Relaxed surfaces of NaK7Nb8O16F16 (P1)

Miller indices refer to the conventional cell with roughly a = 8.2 Å, b = 11.7 Å, c = 7.9 Å, alpha = 90.0°, beta = 104.2°, gamma = 90.0°. A slab's termination, or an adsorbate's site, needn't be the most stable one. Unless it was free, the lattice is the bulk crystal's, which may come from another functional.

A (100) slab (32 F, 14 K, 2 Na, 16 Nb and 32 O atoms), relaxed in r2SCAN with the first 40 atoms held:
96
Lattice="7.9395 0 0 -0.0101 11.7065 0 0 0 29.4743" pbc="T T F"
O 2.944 4.351 11.899
Nb 1.141 4.378 11.977
Nb 5.149 4.387 12.032
Nb 1.141 10.223 12.138
Nb 5.111 10.232 12.155
O 6.916 10.207 12.194
O 6.924 4.412 12.372
O 2.942 10.231 12.371
F 1.079 5.791 13.4
F 4.788 5.793 13.419
K 6.933 7.343 13.434
F 1.071 3.229 13.638
F 4.804 3.222 13.646
K 2.942 7.545 13.637
F 0.875 11.624 13.557
F 4.98 11.625 13.597
K 2.949 1.474 13.685
K 6.932 1.659 13.652
F 0.868 9.093 13.804
F 4.996 9.058 13.801
Na 0.854 10.395 15.671
F 2.907 6.286 15.921
F 6.841 6.317 15.878
F 2.645 0.178 16.01
F 7.094 0.232 15.988
K 0.893 4.566 15.951
K 4.845 4.567 15.968
F 2.906 2.809 16.096
F 6.843 2.849 16.106
K 4.846 10.359 16.078
F 2.636 8.889 16.239
F 7.111 8.921 16.315
O 4.864 1.285 17.278
O 4.864 7.617 17.34
Nb 6.649 1.443 17.539
Nb 2.674 1.469 17.572
O 0.884 1.634 17.571
O 0.883 7.196 17.558
Nb 2.668 7.403 17.587
Nb 6.653 7.429 17.559
F 0.96 6.237 8.027
F 4.953 6.241 8.038
F 1.189 0.141 8.11
F 4.712 0.12 8.121
F 0.945 2.826 8.244
F 4.959 2.814 8.24
K 6.873 10.303 8.34
Na 2.921 10.409 8.33
F 1.224 8.904 8.437
F 4.654 8.907 8.409
K 2.928 4.498 8.512
K 6.891 4.525 8.51
O 6.915 1.235 9.393
O 6.916 7.576 9.438
Nb 0.768 1.393 9.62
Nb 4.739 1.42 9.652
O 2.94 1.568 9.653
O 2.933 7.157 9.676
Nb 0.77 7.379 9.651
Nb 4.724 7.356 9.676
O 0.76 5.695 10.631
O 5.13 5.713 10.65
O 1.004 11.542 10.769
O 4.88 11.57 10.805
O 5.123 2.791 10.949
O 0.769 2.775 10.954
O 0.995 8.574 11.143
O 4.883 8.605 11.123
O 3.093 5.772 18.544
O 6.629 5.751 18.519
O 2.799 11.643 18.723
O 6.895 11.618 18.688
O 3.064 2.824 18.865
O 6.647 2.815 18.865
O 6.855 8.632 19.035
O 2.839 8.664 19.008
O 0.892 4.395 19.743
Nb 7.032 4.446 19.881
Nb 3.088 4.452 19.939
Nb 3.054 10.289 20.073
O 4.86 10.291 20.065
Nb 7.02 10.276 20.068
O 4.867 4.469 20.262
O 0.887 10.258 20.262
K 0.913 1.551 20.844
K 4.883 7.398 20.945
F 2.713 5.911 21.238
F 6.994 5.909 21.226
K 4.884 1.736 21.334
F 2.918 0.029 21.428
F 6.799 0.039 21.391
F 2.717 3.272 21.501
F 6.991 3.274 21.49
K 0.894 7.63 21.669
F 2.974 9.1 21.671
F 6.722 9.122 21.668
